Relaxed point defects in YGe64 (P-43m)

Each is one defect in a periodic cell, named by the atoms that it adds and removes. Nearby atoms may have rearranged, and its site needn't be the most stable one. Unless it was free, the lattice is the bulk crystal's, which may come from another functional.

One interstitial H atom (Ge64HY), relaxed in r2SCAN with the lattice free:
66
Lattice="11.4574 0.011 -0.0216 0.011 11.4539 -0.011 -0.0216 -0.0109 11.4574" pbc="T T T"
Ge 2.867 5.724 -0.006
Ge 8.515 11.425 0.007
Ge 3.047 0.091 0.064
Ge 7.143 1.45 1.431
Ge 4.32 4.306 1.397
Ge 10.006 4.315 1.429
Ge 1.412 7.131 1.416
Ge 7.138 7.13 1.395
Ge 4.333 9.989 1.443
Ge 9.913 9.858 1.522
Ge 1.497 1.55 1.552
Ge 8.588 2.863 2.847
Ge 5.724 5.717 2.849
Ge 2.853 8.564 2.835
Ge 5.744 11.45 2.843
Ge 2.944 2.938 2.929
Ge 0.001 5.721 2.855
Ge 8.504 8.497 2.931
Ge 11.428 11.425 2.919
Ge 4.31 1.405 4.3
Ge 10.004 1.45 4.292
Ge 1.424 4.326 4.288
Ge 7.156 4.289 4.278
Ge 10.039 7.13 4.297
Ge 4.297 7.153 4.271
Ge 1.453 9.993 4.292
Ge 7.157 10.032 4.278
Ge 0 2.891 5.683
Ge 5.723 2.86 5.712
Ge 2.868 5.724 5.713
Ge 8.586 5.717 5.711
Ge 0.007 8.575 5.717
Ge 5.766 8.571 5.669
Ge 2.882 11.432 5.702
Ge 8.592 11.45 5.691
Ge 7.135 1.405 7.124
Ge 1.433 1.476 7.077
Ge 4.29 4.289 7.145
Ge 10.038 4.306 7.115
Ge 1.411 7.116 7.134
Ge 7.164 7.153 7.138
Ge 4.356 9.977 7.079
Ge 9.992 9.989 7.102
Ge 11.371 0.091 8.388
Ge 8.506 2.938 8.49
Ge 2.977 8.459 8.458
Ge 2.86 2.857 8.575
Ge 5.722 5.724 8.567
Ge 11.44 5.724 8.567
Ge 8.6 8.564 8.581
H 2.806 11.41 8.629
Ge 5.733 11.432 8.553
Ge 1.962 10.396 9.473
Ge 9.883 1.55 9.938
Ge 4.358 1.476 10.002
Ge 1.442 4.303 9.993
Ge 7.147 4.326 10.011
Ge 4.301 7.116 10.024
Ge 10.019 7.131 10.023
Ge 7.143 9.993 9.982
Ge 5.751 2.891 11.435
Ge 8.58 5.721 11.434
Ge 0.048 8.529 11.387
Ge 5.718 8.575 11.428
Y 0.081 11.294 11.354
Ge -0.016 2.957 11.451

One interstitial He atom (Ge64HeY), relaxed in r2SCAN with the lattice free:
66
Lattice="11.4861 0.0036 0.0036 0.0036 11.447 -0.0239 0.0036 -0.0239 11.447" pbc="T T T"
Y 0.041 0.035 0.032
Ge 8.559 0.007 0.004
Ge 2.879 5.724 -0.011
Ge 11.464 8.482 -0.003
Ge 5.764 8.575 -0.012
Ge 7.165 1.444 1.44
Ge 4.34 4.313 1.407
Ge 10.004 4.345 1.405
Ge 1.448 7.134 1.43
Ge 7.158 7.125 1.407
Ge 4.37 9.975 1.449
Ge 1.738 1.477 1.474
Ge 9.939 9.85 1.558
He 0.032 2.811 2.808
Ge 0.005 5.722 2.849
Ge 2.872 8.581 2.847
Ge 2.991 2.943 2.94
Ge 8.613 2.86 2.856
Ge 5.746 5.72 2.856
Ge 8.522 8.476 2.948
Ge 5.764 11.439 2.85
Ge 11.459 11.407 2.947
Ge 4.34 1.41 4.31
Ge 10.004 1.408 4.342
Ge 1.449 4.326 4.323
Ge 7.179 4.285 4.282
Ge 10.071 7.125 4.305
Ge 4.309 7.153 4.277
Ge 1.443 9.99 4.297
Ge 7.158 10.018 4.304
Ge 2.879 -0.008 5.721
Ge 0.005 2.852 5.719
Ge 5.746 2.859 5.717
Ge 2.892 5.731 5.728
Ge 8.613 5.714 5.711
Ge 0.009 8.568 5.711
Ge 5.742 8.572 5.712
Ge 8.601 11.422 5.717
Ge 1.448 1.433 7.131
Ge 7.158 1.41 7.122
Ge 4.309 4.28 7.15
Ge 10.071 4.308 7.122
Ge 1.427 7.134 7.13
Ge 7.18 7.144 7.141
Ge 4.331 10.024 7.12
Ge 10.032 9.986 7.116
Ge 11.464 0 8.479
Ge 8.522 2.951 8.473
Ge 2.961 8.5 8.497
Ge 5.764 -0.008 8.572
Ge 2.872 2.851 8.578
Ge 0.009 5.714 8.565
Ge 5.742 5.715 8.569
Ge 8.615 8.572 8.569
Ge 9.939 1.561 9.847
Ge 1.6 9.918 9.915
Ge 4.37 1.452 9.972
Ge 1.443 4.3 9.987
Ge 7.158 4.308 10.014
Ge 4.331 7.123 10.021
Ge 10.032 7.119 9.983
Ge 7.173 9.992 9.989
Ge 5.764 2.854 11.436
Ge 11.459 2.95 11.404
Ge 8.601 5.72 11.419
Ge 3.13 11.404 11.401

One interstitial F atom (FGe64Y), relaxed in r2SCAN with the lattice free:
66
Lattice="11.464 0.0164 0.0164 0.0164 11.464 -0.0164 0.0164 -0.0164 11.464" pbc="T T T"
Ge 2.948 0.014 0.028
Ge 5.72 2.869 0.014
Ge 2.877 5.742 0.003
Ge 8.595 5.745 0.014
Ge 11.451 8.517 0.028
Ge 5.723 8.588 0.003
Y 11.34 0.125 0.14
F 10.091 1.374 1.388
Ge 4.326 4.332 1.429
Ge 7.132 7.139 1.429
Ge 7.124 1.444 1.459
Ge 10.021 4.341 1.459
Ge 1.455 7.144 1.454
Ge 4.321 10.009 1.454
Ge 1.615 1.571 1.586
Ge 9.894 9.85 1.586
Ge 8.608 2.857 2.872
Ge 5.742 5.723 2.887
Ge 11.466 5.745 2.884
Ge 2.885 8.58 2.876
Ge 5.736 11.463 2.868
Ge 2.987 2.969 2.984
Ge 8.495 8.478 2.984
Ge 0.057 11.408 3.03
Ge 4.326 1.414 4.347
Ge 1.419 4.317 4.332
Ge 7.179 4.286 4.301
Ge 10.05 7.139 4.347
Ge 4.311 7.153 4.306
Ge 7.148 10.046 4.332
Ge 10.021 1.444 4.355
Ge 1.492 9.973 4.358
Ge 5.742 2.872 5.738
Ge 2.877 5.728 5.743
Ge 8.593 5.723 5.738
Ge 5.737 8.587 5.743
Ge 2.894 11.453 5.74
Ge 8.612 11.463 5.743
Ge 11.466 2.869 5.76
Ge 11.476 8.588 5.757
Ge 1.455 1.439 7.159
Ge 7.132 1.414 7.154
Ge 4.311 4.291 7.168
Ge 10.05 4.332 7.154
Ge 1.43 7.141 7.155
Ge 7.174 7.153 7.168
Ge 4.324 10.035 7.155
Ge 10.026 10.009 7.159
Ge 11.451 0.014 8.531
Ge 8.495 2.969 8.493
Ge 2.944 8.521 8.536
Ge 2.885 2.862 8.595
Ge 5.737 5.728 8.602
Ge 11.476 5.742 8.602
Ge 8.603 8.58 8.595
Ge 5.739 11.453 8.586
Ge 9.894 1.571 9.865
Ge 1.536 9.928 9.943
Ge 4.321 1.439 10.024
Ge 1.492 4.344 9.987
Ge 4.324 7.141 10.05
Ge 10.026 7.144 10.024
Ge 7.121 9.973 9.987
Ge 7.148 4.317 10.06
Ge 0.057 3.015 11.422
Ge 8.45 11.408 11.422

One interstitial N atom (Ge64NY), relaxed in r2SCAN with the lattice free:
66
Lattice="11.4694 0.0621 0.0465 0.0621 11.4816 0.0446 0.0465 0.0446 11.474" pbc="T T T"
Ge 5.769 2.89 0.038
Ge 0.059 2.996 0.019
Y 11.424 0.088 0.246
Ge 7.207 1.445 1.447
Ge 4.367 4.366 1.445
Ge 9.627 9.792 1.371
Ge 10.066 4.398 1.506
Ge 7.139 7.147 1.455
Ge 1.48 7.188 1.461
Ge 4.39 10.071 1.49
Ge 1.667 1.666 1.583
N 10.426 11.256 2.128
Ge 8.661 2.898 2.886
Ge 0.052 5.754 2.881
Ge 5.759 5.758 2.904
Ge 2.926 8.641 2.883
Ge 5.821 11.521 2.915
Ge 3.04 3.033 2.998
Ge 8.486 8.471 3.014
Ge 0.186 0.269 3.186
Ge 4.381 1.469 4.35
Ge 7.229 4.344 4.31
Ge 4.367 7.232 4.327
Ge 1.487 4.387 4.36
Ge 10.113 7.223 4.38
Ge 1.573 10.059 4.39
Ge 7.244 10.122 4.366
Ge 10.089 1.678 4.5
Ge 2.903 0.051 5.745
Ge 8.653 0.082 5.742
Ge 5.796 2.933 5.756
Ge 0.069 2.998 5.838
Ge 2.941 5.808 5.765
Ge 8.651 5.795 5.764
Ge 5.805 8.677 5.764
Ge 11.534 8.703 5.793
Ge 1.495 1.497 7.185
Ge 7.2 1.486 7.167
Ge 4.365 4.364 7.191
Ge 1.483 7.209 7.174
Ge 7.224 7.228 7.186
Ge 4.383 10.111 7.181
Ge 10.107 10.119 7.222
Ge 10.093 4.457 7.254
Ge 5.715 0.07 8.549
Ge 2.929 2.933 8.619
Ge 8.574 3.018 8.562
Ge 5.798 5.799 8.628
Ge 3.01 8.587 8.553
Ge 8.657 8.665 8.61
Ge 11.56 11.562 8.603
Ge 11.532 5.858 8.668
Ge 4.384 1.527 10.037
Ge 9.965 1.599 9.96
Ge 1.523 4.395 10.037
Ge 1.618 9.994 9.963
Ge 7.128 10.056 9.955
Ge 7.213 4.393 10.089
Ge 4.382 7.213 10.077
Ge 10.079 7.246 10.061
Ge 8.477 11.473 11.367
Ge 3.007 0.083 11.475
Ge 2.944 5.802 11.497
Ge 8.669 5.815 11.51
Ge 11.514 8.613 11.502
Ge 5.797 8.662 11.495

One interstitial O atom (Ge64OY), relaxed in r2SCAN with the lattice free:
66
Lattice="11.4997 0.0779 0.0857 0.078 11.4857 0.0473 0.0859 0.0473 11.462" pbc="T T T"
Ge 2.928 0.064 0.063
Ge 2.922 5.772 0.059
Y 11.406 0.145 0.291
Ge 0.271 3.21 0.318
Ge 7.226 1.466 1.448
Ge 4.428 4.398 1.473
Ge 1.501 7.209 1.493
Ge 7.211 7.2 1.49
Ge 4.403 10.091 1.529
Ge 9.911 9.922 1.573
Ge 1.713 1.653 1.722
Ge 10.1 4.526 1.67
Ge 5.79 0.054 2.896
Ge 8.699 2.9 2.915
Ge 5.832 5.791 2.93
Ge 2.952 8.656 2.93
Ge 0.193 0.107 3.01
Ge 3.114 3.065 3.035
Ge 0.085 5.827 2.973
Ge 8.579 8.554 3.019
Ge 7.272 4.348 4.343
Ge 4.412 1.481 4.375
Ge 10.15 1.543 4.405
Ge 1.521 4.383 4.385
Ge 4.4 7.228 4.355
Ge 1.598 10.098 4.415
Ge 7.269 10.119 4.401
Ge 10.143 7.292 4.453
Ge 0.073 2.897 5.739
Ge 2.937 0.049 5.764
Ge 5.816 2.94 5.769
Ge 2.973 5.805 5.799
Ge 8.705 5.8 5.796
Ge 5.835 8.666 5.8
Ge 11.599 8.73 5.846
Ge 8.748 11.559 5.804
Ge 1.504 1.484 7.178
Ge 7.207 1.495 7.164
Ge 4.403 4.364 7.221
Ge 10.168 4.418 7.225
Ge 1.516 7.217 7.198
Ge 7.271 7.225 7.218
Ge 4.429 10.118 7.217
Ge 10.147 10.115 7.25
Ge 8.58 3.041 8.517
Ge 2.958 2.912 8.623
Ge 3.042 8.603 8.593
Ge 8.706 8.661 8.649
Ge 5.838 11.548 8.636
Ge 11.623 11.534 8.632
Ge 5.848 5.801 8.663
Ge 11.584 5.841 8.686
Ge 9.715 1.31 9.766
Ge 1.602 4.419 10.028
Ge 1.627 9.978 10.026
Ge 7.161 10.024 10.01
Ge 4.41 1.523 10.064
Ge 7.281 4.397 10.117
Ge 4.427 7.221 10.101
Ge 10.145 7.247 10.089
O 10.639 2.121 11.184
Ge 8.527 11.381 11.445
Ge 5.862 2.941 11.511
Ge 8.75 5.828 11.545
Ge 11.575 8.588 11.547
Ge 5.828 8.653 11.533

One interstitial C atom (CGe64Y), relaxed in r2SCAN with the lattice free:
66
Lattice="11.5867 0.0033 0.0052 0.0027 11.3469 0.024 0.0055 0.0237 11.4378" pbc="T T T"
Ge 5.826 2.847 0.009
Ge 0.027 8.48 0.022
Ge 8.573 11.246 0.043
Ge 3.086 11.322 0.031
Ge 2.994 5.683 0.068
Ge 8.638 5.729 0.078
Ge 1.905 1.738 1.395
Ge 7.235 1.418 1.452
Ge 4.494 4.338 1.484
Ge 9.978 4.266 1.52
Ge 1.476 7.07 1.453
Ge 7.233 7.155 1.457
Ge 4.395 9.869 1.473
Ge 10.139 9.898 1.555
Ge 11.577 5.643 2.841
Ge 0.121 0.148 2.883
Ge 8.647 2.817 2.94
Ge 5.884 5.734 2.936
Ge 2.914 8.493 2.888
Ge 8.68 8.496 2.94
Ge 5.805 11.336 2.884
Ge 3.099 3.016 3.017
Ge 4.385 1.403 4.311
Ge 10.162 1.442 4.318
Ge 1.456 4.311 4.328
Ge 4.369 7.106 4.331
Ge 10.18 7.077 4.303
Ge 1.483 9.948 4.294
Ge 7.256 9.953 4.33
Ge 7.275 4.267 4.357
Ge 0.023 2.862 5.733
Ge 5.781 2.853 5.691
Ge 0.04 8.501 5.713
Ge 5.829 8.517 5.748
Ge 2.921 11.349 5.744
Ge 8.717 11.355 5.74
Ge 2.902 5.723 5.757
Ge 8.758 5.676 5.768
Ge 1.492 1.447 7.13
Ge 7.183 1.412 7.058
Ge 4.384 4.281 7.115
Ge 10.147 9.891 7.134
Ge 10.21 4.277 7.217
Ge 1.4 7.043 7.212
Ge 7.283 7.096 7.167
Ge 4.388 9.945 7.162
Ge 8.49 2.957 8.398
Ge 11.557 0.025 8.466
Ge 3.046 2.796 8.516
Ge 2.948 8.469 8.513
Ge 5.797 5.703 8.575
Ge 8.766 8.455 8.61
Ge 5.869 11.319 8.586
Ge 0.128 5.485 8.803
Ge 9.703 1.416 9.762
Ge 4.464 1.409 9.978
Ge 7.23 4.331 10.033
Ge 4.36 7.103 10.016
Ge 7.254 9.839 10.006
Ge 1.561 9.888 9.962
Ge 10.193 7.03 10.067
Ge 1.786 4.044 10.176
Ge 10.869 3.305 10.923
C 1.074 2.552 11.246
Y 0.055 0.46 11.379
Ge 5.786 8.505 11.448

One interstitial Co atom (CoGe64Y), relaxed in r2SCAN with the lattice free:
66
Lattice="11.4608 -0.0023 0.0032 -0.0023 11.4608 -0.0032 0.0032 -0.0032 11.4586" pbc="T T T"
Ge 7.122 1.476 1.436
Ge 4.312 4.315 1.414
Ge 9.98 4.334 1.436
Ge 1.365 7.121 1.432
Ge 7.141 7.144 1.414
Ge 4.335 10.091 1.432
Ge 1.571 1.576 1.532
Ge 9.88 9.885 1.532
Ge 5.744 0.038 2.884
Ge 8.575 2.881 2.852
Ge 5.711 5.745 2.861
Ge 11.418 5.712 2.884
Ge 2.849 8.607 2.857
Ge 11.439 0.017 2.959
Ge 2.939 2.972 2.956
Ge 8.484 8.517 2.956
Ge 4.302 1.433 4.312
Ge 9.989 1.467 4.314
Ge 1.4 4.329 4.32
Ge 7.145 4.311 4.286
Ge 4.279 7.177 4.291
Ge 10.023 7.154 4.312
Ge 1.433 10.023 4.319
Ge 7.127 10.056 4.32
Ge 2.862 0.022 5.728
Ge 8.583 0.004 5.726
Ge 5.71 2.88 5.717
Ge 11.452 2.873 5.726
Ge 8.576 5.746 5.717
Ge 2.845 5.752 5.72
Ge 5.704 8.611 5.72
Ge 11.434 8.594 5.728
Ge 1.395 1.429 7.133
Ge 7.121 1.427 7.124
Ge 4.267 4.299 7.133
Ge 10.029 4.335 7.124
Ge 1.428 7.179 7.141
Ge 7.157 7.189 7.133
Ge 4.277 10.028 7.141
Ge 10.027 10.061 7.133
Ge 8.486 2.97 8.486
Ge 5.734 5.722 8.524
Ge 2.684 8.772 8.535
Ge 0.168 11.288 8.535
Ge 5.709 0.001 8.572
Ge 2.843 2.855 8.555
Ge 11.455 5.747 8.572
Ge 8.601 8.613 8.555
Ge 9.92 1.536 9.795
Ge 4.302 7.154 9.922
Ge 4.319 1.475 9.99
Ge 1.435 4.309 9.987
Ge 7.123 4.334 10.017
Ge 9.981 7.137 9.99
Ge 7.147 10.021 9.987
Co 1.399 10.057 10.03
Ge 2.689 8.767 11.185
Ge 2.876 -0.005 11.296
Ge 11.461 8.58 11.296
Ge 8.48 0.038 11.444
Y 11.418 0.038 11.45
Ge 5.722 2.885 11.437
Ge 11.418 2.976 11.444
Ge 2.875 5.7 11.438
Ge 8.571 5.734 11.437
Ge 5.756 8.581 11.438

One interstitial Cl atom (ClGe64Y), relaxed in r2SCAN with the lattice free:
66
Lattice="11.4787 -0.063 0.063 -0.0629 11.5006 -0.0562 0.0629 -0.0561 11.5006" pbc="T T T"
Y 11.036 11.212 0.189
Cl 8.708 10.42 0.981
Ge 6.966 1.575 1.437
Ge 4.235 4.335 1.423
Ge 1.438 7.083 1.437
Ge 7.154 7.144 1.444
Ge 4.253 10.004 1.397
Ge 1.51 1.49 1.487
Ge 9.998 4.26 1.464
Ge 10.949 9.034 2.367
Ge 2.863 8.552 2.849
Ge 5.701 11.427 2.815
Ge 8.58 2.803 2.868
Ge 2.933 2.872 2.925
Ge 11.462 5.608 2.943
Ge 5.725 5.698 2.85
Ge 0.109 0.001 3.039
Ge 8.62 8.373 3.028
Ge 4.326 1.338 4.313
Ge 10.007 1.363 4.343
Ge 1.413 4.241 4.311
Ge 7.144 4.233 4.297
Ge 4.299 7.117 4.284
Ge 1.438 9.964 4.318
Ge 7.154 9.958 4.257
Ge 10.016 6.945 4.456
Ge 5.729 2.8 5.726
Ge 2.863 5.68 5.721
Ge 5.725 8.551 5.704
Ge 2.826 11.43 5.697
Ge 8.554 11.391 5.71
Ge 11.451 2.754 5.79
Ge 8.556 5.58 5.821
Ge 11.462 8.459 5.793
Ge 7.146 1.334 7.146
Ge 1.453 1.391 7.139
Ge 9.998 9.938 7.142
Ge 4.235 9.978 7.066
Ge 4.3 4.242 7.159
Ge 10.033 4.2 7.202
Ge 1.413 7.091 7.161
Ge 7.144 7.104 7.168
Ge 5.641 -0.071 8.52
Ge 2.933 8.476 8.529
Ge 11.461 11.358 8.537
Ge 2.857 2.815 8.586
Ge 8.522 2.842 8.559
Ge 11.451 5.611 8.647
Ge 5.729 5.676 8.601
Ge 8.58 8.533 8.598
Ge 6.966 9.965 9.826
Ge 10.048 1.49 9.911
Ge 1.51 9.914 9.911
Ge 4.285 1.379 10.022
Ge 1.453 4.262 10.01
Ge 10.007 7.058 10.039
Ge 7.146 4.255 10.068
Ge 4.326 7.088 10.063
Ge 8.046 0.416 10.985
Ge 0.109 8.362 11.4
Ge 2.896 11.4 11.446
Ge 11.524 2.809 11.544
Ge 5.641 2.882 11.473
Ge 2.889 5.648 11.472
Ge 8.617 5.635 11.512
Ge 5.764 8.531 11.475

One interstitial B atom (BGe64Y), relaxed in r2SCAN with the lattice free:
66
Lattice="11.4309 0.0922 0.066 0.0927 11.4132 0.0702 0.0659 0.0697 11.4603" pbc="T T T"
Ge 5.87 3.001 0.088
Ge 2.907 5.7 0.055
Ge 8.635 11.437 0.118
Ge 3.21 0.418 0.398
Ge 1.491 7.167 1.42
Ge 7.197 1.492 1.506
Ge 4.374 4.35 1.497
Ge 10.03 4.364 1.508
Ge 7.162 7.204 1.482
Ge 10.071 9.923 1.567
Ge 4.444 10.048 1.634
Ge 1.495 1.657 1.74
Ge 0.062 5.718 2.849
Ge 8.611 2.934 2.933
Ge 5.771 5.787 2.941
Ge 2.912 8.595 2.914
Ge 2.997 3.019 3.049
Ge 8.593 8.574 2.978
Ge 5.872 11.475 3.017
Ge 11.509 11.497 3.112
Ge 4.353 1.465 4.394
Ge 10.02 1.556 4.393
Ge 1.471 4.366 4.38
Ge 7.19 4.355 4.367
Ge 4.353 7.207 4.364
Ge 10.065 7.188 4.371
Ge 1.547 9.999 4.412
Ge 7.254 10.064 4.426
Ge 0.091 2.825 5.757
Ge 5.764 2.937 5.804
Ge 2.928 5.764 5.772
Ge 8.627 5.777 5.803
Ge 11.482 8.625 5.798
Ge 5.762 8.655 5.817
Ge 2.996 11.433 5.84
Ge 8.661 11.514 5.809
Ge 7.176 1.491 7.208
Ge 4.321 4.344 7.231
Ge 10.084 4.357 7.198
Ge 1.466 7.117 7.162
Ge 7.177 7.2 7.21
Ge 9.985 10.013 7.177
Ge 1.467 1.353 7.258
Ge 4.321 10.007 7.349
Ge 8.586 2.998 8.593
Ge 11.488 5.776 8.646
Ge 8.601 8.615 8.649
Ge 11.499 11.239 8.626
Ge 2.918 2.869 8.654
Ge 5.731 5.826 8.655
Ge 2.69 8.59 8.69
Ge 5.836 11.502 8.714
B 1.166 9.646 9.745
Ge 2.672 11.129 9.735
Ge 10.005 1.533 9.972
Ge 10.046 7.193 10.044
Ge 4.554 1.687 10.116
Ge 1.536 4.353 10.05
Ge 7.26 4.478 10.086
Ge 4.295 7.278 10.09
Ge 7.268 10.084 10.122
Ge 0.195 8.47 11.192
Ge 0.088 2.946 11.455
Ge 8.675 5.854 11.535
Ge 5.782 8.696 11.521
Y 0.525 11.334 11.475

One interstitial Al atom (AlGe64Y), relaxed in r2SCAN with the lattice free:
66
Lattice="11.5841 0.0181 0.0181 0.0185 11.4512 0.0069 0.0185 0.0069 11.4512" pbc="T T T"
Ge 8.623 0.044 0.04
Ge 5.851 2.94 0.014
Ge 2.934 5.777 0.013
Ge 0.036 2.981 0.053
Ge 8.662 5.699 0.065
Ge 5.863 8.615 0.071
Ge 11.319 8.453 0.164
Al 3.272 0.263 0.259
Ge 4.397 4.362 1.448
Ge 1.483 7.213 1.443
Ge 7.24 1.497 1.493
Ge 10.15 4.356 1.506
Ge 7.278 7.17 1.479
Ge 4.474 10.024 1.548
Ge 1.542 1.601 1.596
Ge 10.024 10.036 1.634
Ge 5.851 0.018 2.936
Ge 8.714 2.908 2.904
Ge 0.063 5.757 2.881
Ge 5.825 5.767 2.91
Ge 2.954 8.622 2.89
Ge 0.036 0.057 2.977
Ge 3.005 2.984 2.98
Ge 8.667 8.554 3
Ge 7.277 4.338 4.334
Ge 4.364 7.18 4.328
Ge 1.52 10.039 4.336
Ge 7.282 10.066 4.34
Ge 4.397 1.452 4.358
Ge 10.15 1.51 4.352
Ge 1.49 4.36 4.356
Ge 10.218 7.18 4.357
Ge 8.662 0.069 5.695
Ge 5.867 8.605 5.704
Ge 2.934 0.017 5.773
Ge 0.063 2.885 5.753
Ge 5.825 2.914 5.763
Ge 2.917 5.788 5.784
Ge 8.74 5.762 5.758
Ge 0.05 8.631 5.753
Ge 4.525 10.085 7.114
Ge 10.046 10.055 7.076
Ge 1.483 1.447 7.209
Ge 7.278 1.483 7.166
Ge 4.364 4.332 7.176
Ge 10.218 4.361 7.176
Ge 7.268 7.174 7.17
Ge 1.505 7.251 7.247
Ge 11.319 0.168 8.449
Ge 3.282 8.511 8.507
Ge 5.863 0.075 8.611
Ge 2.954 2.894 8.618
Ge 8.667 3.004 8.55
Ge 5.867 5.708 8.601
Ge 0.05 5.757 8.627
Ge 8.692 8.607 8.603
Ge 0.369 9.289 9.285
Ge 4.474 1.552 10.02
Ge 10.024 1.638 10.032
Ge 1.52 4.34 10.035
Ge 7.278 10.048 10.044
Ge 7.282 4.344 10.062
Ge 4.525 7.118 10.081
Ge 10.046 7.08 10.051
Ge 2.519 10.112 10.108
Y 0.28 11.317 11.313
